Relaxed structures: amorphous SiO2/HfO2 with an oxide layer of 75% Ag and 25% Ac

Each slab has the added oxide between SiO2 below and HfO2 above. Learned potentials melted, quenched and relaxed it. DFT then relaxed only its middle, for up to 12 steps.

A slab (Ac2Ag6Hf24O102Si24), relaxed in r2SCAN:
158
Lattice="10.5 0 0 0 10.5 0 0 0 29" pbc="T T F"
O 2.804 2.815 5.375
O 8.186 3.61 5.356
O 5.684 2.677 5.522
O 4.209 0.537 5.586
O 9.304 6.249 5.613
O 7.726 0.898 5.74
O 0.268 4.088 5.696
O 0.856 7.983 5.798
Si 4.201 2.12 5.948
Si 7.235 2.443 6.031
Si 9.264 4.665 6.03
O 8.827 8.846 6.039
O 6.186 9.282 6.019
O 3.549 8.567 6.106
Si 1.425 3.113 6.267
Si 9.853 7.605 6.349
Si 4.667 9.713 6.407
Si 7.643 9.903 6.432
O 0.707 1.694 6.661
Si 2.077 8.446 6.781
O 1.689 9.894 7.386
O 4.124 2.274 7.554
O 8.797 4.752 7.584
O 7.365 2.613 7.653
O 1.978 3.761 7.652
Si 0.971 0.713 7.943
O 2.145 7.383 8.014
O 10.065 7.369 7.975
O 4.688 10.034 7.995
O 7.71 10.076 8.043
Si 2.926 2.761 8.521
Si 7.881 3.848 8.571
O 10.11 0.345 8.706
O 1.993 1.491 8.951
Si 0.854 7.152 8.979
Si 8.677 10.436 9.28
O 0.654 5.599 9.435
O 9.237 3.436 9.488
O 6.901 4.607 9.596
Si 4.612 10.436 9.576
O 5.158 1.499 9.728
O 3.196 3.522 9.919
O 7.911 1.13 10.05
Si 10.227 4.518 10.232
O 0.847 8.072 10.275
O 9.003 9.301 10.385
O 3.262 10.134 10.418
O 5.89 9.941 10.571
Si 6.431 1.041 10.668
O 6.971 7.072 10.69
Si 7.489 5.521 10.831
O 9.085 5.406 11.026
O 0.779 3.717 11.155
Si 10.386 9.003 11.181
Si 2.366 3.369 11.347
O 0.754 10.337 11.434
Si 2.328 0.197 11.7
O 2.463 1.803 11.78
O 6.47 1.87 12.019
Si 6.394 7.026 12.241
O 6.718 5.351 12.294
Ag 4.99 3.32 12.486
O 3.085 4.285 12.459
O 4.912 7.358 12.635
O 9.994 8.255 12.554
Ag 4.98 9.706 12.874
O 2.761 10.031 13.096
O 7.427 7.818 13.225
Si 8.954 7.936 13.742
Ag 6.846 1.154 13.867
Ac 3.734 5.949 14.321
O 1.486 6.488 14.339
O 9.306 6.551 14.521
O 9.034 9.122 14.815
Ag 4.697 2.575 15.202
Si 0.264 6.314 15.34
Ag 5.825 9.29 15.405
Ac 2.311 9.633 15.578
O 7.29 0.404 15.679
Ag 7.247 5.883 15.692
O 5.106 4.594 15.802
O 4.198 7.959 15.849
O 4.104 0.706 15.994
Si 8.718 10.235 15.951
O 9.981 0.701 16.076
O 0.111 4.938 16.143
O 0.43 7.575 16.371
O 8.59 9.537 17.493
O 6.124 6.297 17.638
O 5.999 2.622 17.724
O 0.786 2.683 17.789
O 8.745 2.713 17.81
O 3.513 2.803 17.803
O 3.507 6.118 17.753
O 3.328 9.574 17.833
O 5.867 9.671 17.809
Hf 4.894 4.417 17.868
O 8.974 6.235 17.882
O 0.675 9.783 17.896
Hf 4.753 0.968 17.961
Hf 9.992 4.321 17.96
Hf 4.763 7.9 17.979
Hf 10.146 1.094 18.132
Hf 10.032 8.046 18.106
O 1.049 4.681 19.204
Hf 7.358 2.682 19.292
Hf 2.208 2.764 19.287
Hf 7.447 6.208 19.298
O 1.074 7.751 19.329
Hf 7.293 9.69 19.319
O 6.3 4.485 19.398
Hf 2.383 6.166 19.392
Hf 2.116 9.719 19.376
O 6.271 0.933 19.548
O 6.276 7.91 19.535
O 1.076 1.014 19.628
O 3.56 0.938 19.689
O 8.807 0.85 19.692
O 3.588 4.445 19.794
O 8.813 4.436 19.764
O 3.606 7.921 19.766
O 8.801 8.06 19.762
O 2.425 2.69 21.433
O 7.676 2.698 21.436
O 2.431 6.196 21.432
O 7.679 6.195 21.438
O 2.429 9.702 21.436
O 7.68 9.695 21.437
O 4.954 2.694 21.63
O 10.204 2.696 21.632
O 4.957 6.196 21.633
O 10.207 6.194 21.626
O 4.959 9.696 21.627
O 10.206 9.695 21.634
Hf 3.84 0.944 21.92
Hf 9.092 0.945 21.92
Hf 3.843 4.445 21.916
Hf 9.09 4.445 21.921
Hf 3.844 7.947 21.918
Hf 9.092 7.944 21.921
Hf 1.178 2.694 23.02
Hf 6.425 2.694 23.02
Hf 1.179 6.193 23.015
Hf 6.429 6.194 23.023
Hf 1.178 9.695 23.022
Hf 6.427 9.695 23.02
O 0.029 0.946 23.448
O 2.471 0.946 23.396
O 5.278 0.944 23.446
O 7.72 0.947 23.391
O 0.031 4.447 23.445
O 2.473 4.444 23.386
O 5.28 4.445 23.445
O 7.722 4.447 23.395
O 0.032 7.942 23.446
O 2.473 7.947 23.388
O 5.281 7.948 23.448
O 7.723 7.945 23.393

A slab (Ac2Ag6Hf24O102Si24), relaxed in r2SCAN:
158
Lattice="10.5 0 0 0 10.5 0 0 0 29" pbc="T T F"
O 7.322 1.73 5.433
O 6.641 9.567 5.513
O 9.236 10.458 5.542
O 7.495 7.1 5.699
O 0.609 8.67 5.658
O 7.77 4.581 5.751
O 1.306 0.767 5.902
Si 7.697 0.242 5.985
O 10.034 6.24 5.965
O 4.83 7.526 6.101
O 2.22 6.694 6.159
Si 6.352 8.117 6.245
Si 0.179 10.134 6.196
Si 7.357 3.101 6.34
Si 8.454 5.959 6.341
O 3.028 2.708 6.372
O 4.219 4.967 6.461
Si 0.727 7.261 6.459
Si 3.73 6.478 6.725
O 5.844 3.1 6.957
Si 1.938 1.7 7.074
Si 4.263 3.494 7.128
O 8.655 2.882 7.268
O 7.672 0.173 7.62
O 6.643 8.289 7.828
O 0.143 10.117 7.827
O 0.671 2.4 7.875
O 8.443 6.073 7.974
O 0.541 7.594 8.059
O 2.887 0.908 8.16
O 3.634 6.554 8.323
Si 9.725 2.888 8.456
Si 7.491 9.409 8.629
O 3.903 3.24 8.72
Si 0.024 8.908 8.907
O 10.012 4.357 9.09
O 8.919 8.953 9.265
Si 2.322 0.079 9.494
Si 8.945 5.543 9.528
O 9.131 2.114 9.74
O 3.703 9.783 9.7
O 6.498 9.942 9.825
Si 4.095 6.695 9.933
O 1.212 9.389 9.879
O 1.607 1.331 10.313
Si 4.048 3.722 10.256
O 4.767 5.187 10.289
O 5.209 7.842 10.376
O 9.431 6.634 10.474
Si 5.078 9.492 10.486
O 8.12 4.513 10.651
O 2.511 3.81 10.841
Ag 1.058 5.778 10.823
O 2.859 6.977 10.862
Si 9.07 3.089 11.073
O 4.782 2.58 11.167
Si 1.657 2.507 11.405
O 0.144 3.208 11.591
O 4.733 10.431 11.812
Ag 9.097 8.917 12.079
O 8.14 2.482 12.222
Ag 6.627 5.11 12.155
Si 4.293 1.476 12.319
O 2.654 1.813 12.515
Ag 9.259 6.163 12.513
O 7.509 10.416 12.803
Ag 2.461 7.104 13.028
O 9.991 0.733 13.072
Si 8.41 1.182 13.204
O 0.124 7.786 13.431
O 4.985 1.575 13.752
O 5.736 5.574 14.007
O 4.755 7.99 14.348
O 9.738 5.362 14.669
O 8.327 1.641 14.777
Ag 5.519 3.411 14.769
Si 4.592 6.456 14.808
Ac 6.001 9.993 14.77
O 0.454 2.815 14.945
O 3.005 6.07 14.853
Hf 10.396 0.894 15.061
Hf 0.093 8.244 15.305
O 9.074 9.568 15.359
O 1.294 9.916 15.44
Si 10.453 4.221 15.537
Ac 7.574 5.895 16.046
O 4.966 5.918 16.377
O 6.576 3.73 16.631
O 1.048 4.802 16.591
O 6.692 8.132 16.612
O 4.447 0.157 16.67
O 1.444 7.624 16.722
O 9.306 3.914 16.754
O 7.035 0.568 16.96
O 9.671 0.97 16.997
Hf 2.819 5.987 17.019
O 9.387 7.656 16.96
Hf 2.755 9.578 17.104
O 3.446 3.842 17.19
O 3.799 7.872 17.2
O 2.095 1.192 17.271
Hf 7.938 2.354 17.308
Hf 8.146 9.363 17.336
Si 2.739 2.558 17.909
Hf 5.403 4.26 18.336
O 6.593 5.872 18.397
Hf 5.449 7.582 18.355
Hf 5.452 0.516 18.464
Hf 0.031 4.432 18.504
Hf 0.235 7.631 18.524
O 1.266 9.533 18.497
Hf 0.345 0.868 18.585
O 6.504 2.426 18.726
O 1.427 5.982 18.706
O 1.375 2.836 18.779
O 6.574 9.332 18.784
O 3.976 2.218 18.909
O 9.292 2.531 18.942
O 4.077 5.887 18.854
O 9.34 9.535 18.941
O 9.372 5.993 18.951
O 3.934 9.651 18.95
O 5.196 0.726 20.587
O 10.446 0.726 20.597
O 5.193 4.229 20.587
O 10.445 4.224 20.593
O 5.195 7.726 20.585
O 10.447 7.73 20.592
O 2.668 0.73 20.779
O 7.921 0.727 20.787
O 2.664 4.227 20.778
O 7.919 4.228 20.786
O 2.669 7.728 20.786
O 7.917 7.73 20.781
Hf 3.784 2.479 21.066
Hf 9.036 2.478 21.078
Hf 3.781 5.977 21.068
Hf 9.032 5.98 21.072
Hf 3.784 9.479 21.066
Hf 9.036 9.477 21.077
Hf 1.202 0.727 22.178
Hf 6.448 0.726 22.173
Hf 1.198 4.226 22.176
Hf 6.445 4.227 22.173
Hf 1.198 7.727 22.177
Hf 6.445 7.727 22.171
O 5.152 2.48 22.54
O 5.148 5.978 22.543
O 10.4 5.981 22.545
O 5.152 9.478 22.541
O 2.347 2.478 22.595
O 7.593 2.477 22.599
O 10.403 2.479 22.554
O 2.342 5.973 22.597
O 7.59 5.98 22.596
O 2.348 9.48 22.596
O 7.594 9.475 22.599
O 10.406 9.476 22.552

A slab (Ac2Ag6Hf24O102Si24), relaxed in r2SCAN:
158
Lattice="10.5 0 0 0 10.5 0 0 0 29" pbc="T T F"
O 2.17 0.05 5.337
O 9.89 1.242 5.296
O 4.675 0.869 5.362
O 7.197 1.579 5.539
O 4.207 8.718 5.699
O 5.341 3.475 5.817
Si 0.76 0.581 5.99
Si 3.661 10.243 5.967
Si 5.706 1.906 6.082
O 4.379 6.017 6.076
O 2.787 3.875 6.179
Si 8.631 1.666 6.29
Si 4.265 4.461 6.531
Si 4.683 7.5 6.689
O 0.191 9.733 6.696
O 0.354 4.46 6.847
O 1.183 1.843 6.915
O 8.65 3.185 6.879
O 6.298 7.531 6.951
Si 1.56 3.396 7.126
O 8.454 5.859 7.254
O 8.646 0.603 7.532
Si 9.352 4.511 7.482
O 3.704 10.429 7.592
O 5.608 1.663 7.699
Si 7.62 7.162 7.838
O 8.622 8.437 7.835
Si 9.533 9.768 7.839
O 3.813 7.754 8.045
O 4.452 4.374 8.156
Si 4.726 0.668 8.622
O 2.054 3.38 8.671
O 9.582 4.357 9.079
O 5.627 9.852 9.129
Si 3.246 4.358 9.25
O 7.157 6.608 9.263
O 10.105 10.035 9.328
Si 2.935 7.51 9.384
O 2.883 5.889 9.578
O 1.464 8.014 9.665
O 4.181 1.332 9.971
O 9.702 2.013 10.093
Si 9.861 3.576 10.484
O 3.87 8.31 10.526
Si 5.288 9.095 10.517
Si 10.296 0.573 10.559
O 3.838 3.827 10.651
Si 6.98 6.596 10.842
O 0.754 4.127 11.058
Ag 0.641 6.474 11.115
O 1.251 0.821 11.174
O 6.079 5.313 11.241
O 6.293 8.026 11.158
Si 4.774 1.331 11.519
O 8.381 6.706 11.632
O 5.428 10.323 11.592
O 5.798 2.619 11.683
Si 5.093 4.107 11.689
Ag 1.859 9.208 11.713
O 8.845 3.729 11.828
O 9.383 10.436 11.823
O 3.746 1.334 12.69
Ac 2.011 2.831 12.71
Ag 7.041 9.933 12.93
O 4.235 4.481 13.001
Ag 3.565 6.558 13.209
O 10.101 1.944 13.304
Si 9.315 3.404 13.349
Si 8.568 6.912 13.259
Si 9.741 0.343 13.374
O 10.169 7.15 13.44
O 8.091 5.465 13.811
O 0.065 4.27 13.929
O 0.577 10.055 13.887
O 7.644 7.981 13.998
O 8.514 0.192 14.392
O 2.844 8.18 14.421
O 8.252 3.219 14.619
Hf 0.793 8.242 14.678
Ag 4.616 4.598 15.253
Si 7.897 4.74 15.252
O 2.115 5.85 15.344
O 2.25 2.976 15.361
Hf 0.807 4.495 15.794
O 9.761 8.524 15.985
O 6.609 4.945 16.083
Ac 7.45 9.188 16.113
O 9.211 5.217 16.154
Ag 8.907 1.818 16.348
Hf 3.287 7.304 16.291
O 5.106 8.146 16.704
O 1.55 8.202 16.662
Hf 2.515 1.994 17.093
O 0.611 2.961 17.236
O 4.484 2.988 17.313
O 4.103 5.749 17.501
O 9.063 0.041 17.593
O 1.836 0.195 17.611
O 0.689 5.538 17.658
Hf 0.134 9.456 17.664
O 4.299 0.625 17.945
Hf 8.986 6.1 18.048
O 7.336 7.239 18.036
O 6.924 1.725 18.062
Si 5.329 1.864 18.195
O 3.168 7.863 18.485
O 8.181 4.332 18.619
Hf 5.362 7.287 18.555
O 10.03 7.764 18.615
O 2.47 2.82 18.931
Hf 3.967 4.336 18.998
Hf 0.748 3.887 19.071
Hf 3.183 9.824 19.163
Hf 1.347 7.051 19.282
Hf 7.994 2.76 19.565
O 2.298 5.288 19.623
O 1.313 9.139 19.637
O 9.936 2.36 19.663
O 5.203 2.516 19.686
O 5.007 9.015 19.673
O 5.285 5.606 19.761
O 10.201 5.566 19.802
O 3.593 0.322 21.36
O 8.844 0.32 21.354
O 3.602 3.815 21.36
O 8.853 3.809 21.355
O 3.595 7.324 21.363
O 8.847 7.319 21.356
O 0.881 3.817 21.548
O 6.13 3.817 21.548
O 0.871 0.32 21.555
O 6.121 0.318 21.556
O 0.873 7.319 21.555
O 6.122 7.32 21.557
Hf 5.009 2.069 21.843
Hf 10.259 2.069 21.84
Hf 5.013 5.566 21.844
Hf 10.264 5.564 21.839
Hf 5.006 9.07 21.849
Hf 10.258 9.07 21.841
Hf 2.342 0.32 22.945
Hf 7.594 0.317 22.941
Hf 2.346 3.817 22.942
Hf 7.598 3.814 22.939
Hf 2.344 7.319 22.945
Hf 7.597 7.317 22.941
O 3.637 2.069 23.317
O 8.887 2.064 23.314
O 3.641 5.568 23.313
O 8.892 5.563 23.307
O 3.636 9.074 23.321
O 8.888 9.069 23.311
O 1.195 2.072 23.369
O 6.447 2.07 23.369
O 1.2 5.566 23.368
O 6.453 5.565 23.369
O 1.195 9.069 23.368
O 6.448 9.068 23.371

A slab (Ac2Ag6Hf24O102Si24), relaxed in r2SCAN:
158
Lattice="10.5 0 0 0 10.5 0 0 0 29" pbc="T T F"
O 2.688 8.373 5.391
O 5.634 8.903 5.431
O 8.114 7.74 5.488
O 8.917 5.226 5.723
O 0.233 7.231 5.712
O 9.83 2.774 5.935
O 7.098 3.295 6.139
O 2.514 5.866 6.061
Si 4.132 8.754 6.093
O 1.936 1.716 6.211
Si 9.237 6.753 6.151
Si 1.753 7.309 6.238
Si 7.04 8.724 6.235
O 4.581 2.198 6.4
Si 8.638 3.799 6.436
O 4.945 4.82 6.381
O 7.721 10.191 6.454
O 3.812 10.216 6.7
O 10.269 0.332 6.807
Si 0.407 1.832 6.763
Si 5.612 3.394 6.804
Si 3.354 1.25 6.912
Si 3.883 5.871 6.956
O 4.424 7.41 6.981
Si 8.854 0.055 7.566
O 9.16 6.843 7.774
O 6.888 8.104 7.756
O 1.863 7.658 7.858
O 8.757 3.938 8.063
O 0.353 2.418 8.301
O 8.46 1.379 8.416
O 5.71 3.415 8.409
O 3.043 1.366 8.48
O 3.432 5.638 8.511
Si 8.254 7.881 8.628
O 9.001 9.326 8.611
Si 9.342 2.672 8.894
Si 2.546 6.866 9.136
O 3.579 7.85 9.812
Si 3.473 1.296 10.045
O 1.41 6.15 10.044
Si 5.754 3.38 10.061
O 7.838 7.473 10.127
O 4.11 10.352 10.197
O 4.531 2.426 10.404
O 9.62 2.888 10.44
O 7.125 2.734 10.643
Ag 1.567 3.861 10.595
Ag 10.312 7.51 10.711
O 5.497 4.723 10.935
Si 4.001 8.928 10.913
O 2.297 1.622 11.155
O 5.542 8.615 11.299
Si 8.465 2.366 11.494
Si 6.974 7.916 11.495
O 8.591 0.776 11.664
O 2.739 8.963 11.925
O 10.463 9.377 11.951
Si 5.366 5.582 12.336
Ag 1.718 6.162 12.338
O 6.718 6.545 12.283
O 7.965 8.84 12.317
O 3.974 6.354 12.472
Si 9.045 10.027 12.618
Si 2.618 1.442 12.844
O 8.84 3.203 12.772
Si 1.397 9.242 12.816
O 4.069 0.928 13.163
O 1.512 0.29 13.315
O 2.166 2.887 13.476
O 5.621 4.983 13.836
O 1.249 7.956 13.785
O 9.135 10.353 14.16
Si 9.161 3.641 14.314
O 9.143 5.275 14.313
O 0.011 2.99 14.874
Ag 3.742 10.14 14.89
Hf 7.22 5.482 15.009
Ag 9.721 7.727 14.959
Si 1.637 3.046 15.062
O 7.84 3.27 15.135
Ac 3.479 6.455 15.054
O 2.122 4.499 15.649
Ag 0.272 10.319 15.579
O 7.466 7.39 15.723
O 2.128 1.725 15.84
O 3.052 8.473 16.026
O 6.476 4.891 16.651
Ac 7.613 1.433 16.977
O 3.854 6.193 17.511
O 9.015 9.97 17.462
Hf 7.823 8.299 17.619
O 1.131 10.158 17.596
O 0.948 3.173 17.708
O 9.069 6.554 17.719
O 1.351 6.746 17.679
O 3.536 3.17 17.765
O 3.635 10.401 17.759
Hf 2.226 1.487 17.926
O 8.637 3.38 17.866
Hf 2.394 8.57 17.91
O 6.359 9.659 17.91
Hf 2.185 4.823 17.953
Hf 7.641 5.133 18.268
O 6.594 7.017 18.591
O 5.953 1.645 18.728
Hf 4.822 6.459 19.224
Hf 10.152 10.177 19.218
Hf 4.974 10.353 19.158
Hf 4.765 3.13 19.309
Hf 10.101 3.121 19.262
Hf 10.381 6.742 19.271
O 0.852 1.383 19.434
O 6.027 4.695 19.403
O 0.828 4.93 19.455
O 3.88 8.37 19.473
O 0.944 8.5 19.495
O 8.838 8.422 19.612
O 8.853 1.341 19.663
O 3.465 4.897 19.724
O 3.568 1.436 19.766
O 8.886 4.959 19.843
O 9.991 3.15 21.379
O 4.74 3.158 21.377
O 4.746 6.65 21.377
O 9.995 6.653 21.376
O 4.745 10.148 21.38
O 9.994 10.15 21.379
O 2.215 3.151 21.574
O 7.465 3.151 21.573
O 2.221 6.653 21.569
O 7.47 6.652 21.576
O 2.218 10.152 21.574
O 7.468 10.15 21.57
Hf 3.331 1.402 21.863
Hf 8.582 1.401 21.863
Hf 3.334 4.902 21.861
Hf 8.582 4.902 21.862
Hf 3.337 8.402 21.863
Hf 8.587 8.402 21.864
Hf 0.745 3.15 22.963
Hf 5.994 3.151 22.96
Hf 0.752 6.651 22.958
Hf 5.999 6.651 22.963
Hf 0.749 10.149 22.962
Hf 6.002 10.149 22.961
O 4.705 1.407 23.332
O 9.954 1.402 23.336
O 4.702 4.904 23.337
O 9.955 4.904 23.333
O 4.71 8.4 23.337
O 9.961 8.403 23.336
O 1.895 1.4 23.39
O 7.145 1.4 23.386
O 1.895 4.902 23.384
O 7.144 4.9 23.387
O 1.902 8.4 23.386
O 7.151 8.403 23.388

A slab (Ac2Ag6Hf24O102Si24), relaxed in r2SCAN:
158
Lattice="10.5 0 0 0 10.5 0 0 0 29" pbc="T T F"
O 8.064 9.692 5.445
O 6.904 7.275 5.686
O 8.141 2.042 5.886
O 1.143 9.414 5.949
O 1.685 6.778 5.956
O 9.667 7.594 5.96
O 4.306 6.373 6.082
Si 8.178 8.204 6.15
O 1.596 1.596 6.263
O 2.412 4.269 6.324
Si 8.206 0.493 6.439
Si 0.683 7.931 6.484
O 10.346 3.455 6.638
Si 2.838 5.842 6.609
Si 5.647 7.048 6.738
Si 0.858 0.258 6.831
Si 1.409 3.101 6.896
O 9.749 0.4 6.954
Si 8.802 3.103 6.963
O 8.108 4.556 7.137
O 6.993 0.261 7.534
O 5.395 8.51 7.467
O 7.948 8.412 7.77
O 6.148 6.028 7.886
O 0.767 7.976 8.114
O 2.857 6.079 8.203
Si 6.639 9.309 8.203
O 8.52 2.298 8.359
O 1.36 10.481 8.354
O 1.627 2.932 8.483
Si 7.375 5.182 8.455
Si 0.899 9.18 9.205
O 6.852 3.969 9.389
O 8.332 5.939 9.514
Si 7.653 2.566 9.699
Si 2.534 5.794 9.77
O 6.605 9.424 9.806
O 4.354 0.085 9.985
O 6.462 1.545 10.004
O 10.031 9.256 10.039
Si 1.856 2.973 10.062
O 2.933 4.224 10.165
O 0.994 6.059 10.284
O 2.114 9.319 10.298
Si 5.854 0.155 10.546
O 2.384 1.573 10.6
Si 2.971 0.083 10.826
O 0.527 3.309 10.855
O 3.132 6.785 10.929
O 8.545 2.612 11.017
Ag 5.071 3.722 10.994
Si 8.313 5.993 11.154
O 8.752 7.479 11.535
Si 9.82 8.719 11.576
O 6.814 5.701 11.737
Si 1.607 6.75 11.714
Si 9.743 3.372 11.811
O 9.289 4.929 11.895
O 0.741 8.077 12.06
O 5.887 0.098 12.156
O 3.315 0 12.408
O 9.239 9.846 12.529
O 1.657 5.864 13.001
O 4.684 2.211 13.138
O 4.785 4.787 13.107
Si 4.652 0.561 13.191
O 10.054 2.676 13.218
Si 6.102 5.772 13.232
Ag 7.345 8.889 13.241
O 5.739 7.304 13.541
Si 4.267 3.524 14.057
O 2.713 3.527 14.36
O 7.073 5.117 14.367
O 4.814 0.004 14.648
Ag 9.824 9.294 14.639
O 7.91 2.352 14.713
Si 9.536 2.358 14.759
Ag 8.515 6.62 14.882
Ac 1.382 5.415 15.246
O 10.129 0.986 15.422
Ag 1.801 1.788 15.455
O 5.071 3.68 15.461
Ag 5.985 8.08 15.454
O 10.013 3.687 15.622
O 10.305 7.362 15.668
Hf 7.104 3.656 15.926
Ac 4.596 0.376 17.079
O 8.111 4.938 17.142
O 3.221 2.421 17.317
O 3.13 5.671 17.332
O 8.515 2.193 17.42
O 6.04 2.571 17.407
O 3.28 8.807 17.391
O 5.956 8.759 17.427
O 8.623 9.284 17.387
O 5.688 5.641 17.539
O 0.646 9.33 17.517
O 0.344 5.63 17.606
Hf 9.942 7.67 17.645
O 0.576 2.191 17.658
Hf 9.834 0.481 17.777
Hf 4.434 3.966 17.822
Hf 9.778 3.824 17.88
Hf 4.471 7.307 18.003
O 8.327 7.238 18.86
Hf 7.158 5.558 19.003
Hf 7.245 9.144 18.98
Hf 2.026 9.188 19.024
O 3.074 0.413 19.067
Hf 2.016 2.142 19.061
Hf 7.214 2.117 19.077
Hf 1.849 5.652 19.072
O 5.937 0.377 19.327
O 8.426 0.42 19.256
O 3.088 3.975 19.325
O 8.372 3.888 19.395
O 3.1 7.314 19.444
O 0.577 7.47 19.404
O 0.574 0.417 19.495
O 0.577 3.933 19.519
O 5.766 3.893 19.494
O 5.854 7.379 19.54
O 1.725 2.154 21.153
O 6.98 2.15 21.161
O 1.729 5.649 21.152
O 6.98 5.644 21.157
O 1.725 9.147 21.152
O 6.974 9.153 21.159
O 4.45 2.15 21.346
O 9.701 5.653 21.349
O 9.695 9.15 21.344
O 9.701 2.154 21.357
O 4.453 5.65 21.354
O 4.449 9.152 21.355
Hf 0.31 0.4 21.633
Hf 5.565 0.402 21.644
Hf 0.316 3.904 21.638
Hf 5.567 3.899 21.64
Hf 0.314 7.403 21.634
Hf 5.563 7.401 21.641
Hf 2.977 2.149 22.737
Hf 8.229 2.151 22.747
Hf 2.977 5.649 22.74
Hf 8.23 5.65 22.742
Hf 2.974 9.15 22.739
Hf 8.228 9.149 22.741
O 1.678 0.4 23.105
O 6.931 0.404 23.12
O 1.679 3.905 23.115
O 6.931 3.9 23.119
O 1.682 7.402 23.109
O 6.934 7.399 23.111
O 4.119 0.404 23.165
O 9.373 0.396 23.161
O 4.121 3.896 23.16
O 9.375 3.905 23.166
O 4.123 7.399 23.165
O 9.376 7.402 23.162

A slab (Ac2Ag6Hf24O102Si24), relaxed in r2SCAN:
158
Lattice="10.5 0 0 0 10.5 0 0 0 29" pbc="T T F"
O 3.106 8.949 5.203
O 0.48 10.253 5.232
O 5.95 8.423 5.354
O 4.925 0.256 5.684
O 8.492 9.428 5.791
O 8.967 1.576 5.932
Si 4.584 9.181 5.881
Si 1.683 9.349 5.926
O 7.892 6.78 6.029
Si 9.61 0.079 6.11
Si 7.364 8.308 6.198
O 0.907 7.991 6.319
O 6.48 2.259 6.447
O 8.209 4.13 6.622
O 10.202 5.732 6.742
Si 5.309 1.259 6.888
Si 8.014 2.541 6.854
Si 8.597 5.654 6.973
O 2.145 10.183 7.238
O 3.987 2.076 7.256
Si 0.682 6.831 7.398
O 4.511 8.769 7.475
O 10.131 0.107 7.668
O 2.105 6.207 7.769
O 7.072 8.589 7.782
Si 1.116 0.447 8.231
O 5.833 0.377 8.15
O 1.533 2.036 8.216
O 8.243 2.182 8.426
Si 5.747 9.278 8.42
Si 3.064 2.583 8.454
O 3.358 4.165 8.522
O 8.265 6.064 8.523
O 0.012 7.313 8.802
Si 2.675 5.5 9.089
Si 9.144 6.941 9.584
O 1.399 10.484 9.755
Si 7.939 1.829 9.936
O 3.297 1.87 9.949
O 3.897 6.246 9.874
O 5.839 8.962 10.006
O 7.657 0.274 10.126
O 8.392 8.251 10.106
O 1.532 5.251 10.225
O 6.689 2.768 10.395
O 6.469 5.614 10.464
Si 7.327 9.303 10.643
Si 2.272 0.894 10.837
O 9.268 2.139 10.777
O 9.668 6.203 10.911
Si 4.953 5.945 11.074
Si 6.586 4.155 11.209
Si 0.637 5.781 11.505
O 1.146 1.805 11.612
O 4.986 4.327 11.711
O 2.949 0.063 11.999
Si 10.117 1.577 12.038
Ag 4.009 8.836 12.092
O 7.86 4.172 12.182
O 4.912 6.999 12.241
O 7.334 9.345 12.252
O 0.156 4.505 12.413
O 9.754 0.053 12.463
O 1.39 6.77 12.504
Ag 3.587 3.134 12.888
Si 9.239 4.009 13.013
O 9.58 2.452 13.302
Si 8.528 9.831 13.345
Ag 7.106 7.314 13.417
O 9.227 8.532 13.93
Ac 1.185 8.656 14.123
O 7.725 0.288 14.337
O 2.144 2.622 14.318
O 6.274 5.365 14.285
O 8.976 4.762 14.398
Ag 5.597 0.292 14.677
Ag 4.766 6.694 15.032
Si 7.574 5.154 15.179
Ac 1.848 4.873 15.292
Ag 7.815 2.034 15.515
O 3.714 0.257 15.651
O 0.254 6.816 15.747
O 3.191 7.959 15.698
O 7.975 6.561 15.904
O 0.798 10.412 15.855
Hf 2.245 1.599 15.986
O 7.407 3.982 16.282
O 6.009 8.698 16.532
O 3.518 3.239 16.593
Si 9.407 6.906 16.639
O 0.83 3.218 16.726
Hf 4.143 9.178 16.991
O 9.175 8.413 17.246
O 9.373 5.655 17.737
Hf 0.332 9.763 17.736
Hf 7.302 9.543 17.838
O 2.207 0.368 17.858
O 9.043 0.367 17.893
O 2.232 5.289 17.91
O 5.617 5.66 17.87
O 5.588 0.213 17.953
Hf 4.131 4.217 18.191
Hf 7.419 4.587 18.27
Hf 0.289 4.243 18.421
O 1.196 8.151 18.457
O 6.005 3.167 18.628
O 3.966 7.93 18.718
O 8.873 3.286 18.777
O 6.923 8.334 19.245
O 3.65 2.684 19.384
Hf 2.188 6.749 19.415
Hf 5.479 1.42 19.523
O 0.637 2.626 19.534
Hf 5.607 6.895 19.545
Hf 2.208 1.314 19.608
Hf 9.263 1.491 19.564
O 0.358 0.127 19.846
O 7.385 0.634 19.924
O 0.663 5.49 19.972
O 7.173 5.534 19.988
O 3.921 5.553 19.97
O 3.893 0.23 20.085
O 2.139 1.476 21.654
O 5.64 1.475 21.658
O 9.14 1.476 21.657
O 2.141 6.728 21.663
O 5.64 6.723 21.66
O 9.144 6.728 21.66
O 2.144 4.2 21.852
O 5.643 4.197 21.854
O 9.143 4.2 21.857
O 2.143 9.448 21.855
O 5.644 9.447 21.852
O 9.142 9.448 21.854
Hf 0.392 0.063 22.139
Hf 3.894 0.061 22.137
Hf 7.394 0.063 22.141
Hf 0.393 5.315 22.145
Hf 3.894 5.314 22.143
Hf 7.393 5.312 22.142
Hf 2.143 2.725 23.24
Hf 5.642 2.725 23.244
Hf 9.143 2.725 23.243
Hf 2.142 7.977 23.248
Hf 5.642 7.976 23.244
Hf 9.142 7.976 23.245
O 0.392 1.43 23.61
O 3.892 1.429 23.608
O 7.393 1.429 23.615
O 0.392 6.681 23.619
O 3.894 6.68 23.616
O 7.393 6.68 23.613
O 0.395 3.87 23.667
O 3.893 3.871 23.668
O 7.391 3.87 23.669
O 0.392 9.124 23.667
O 3.894 9.122 23.668
O 7.391 9.121 23.668
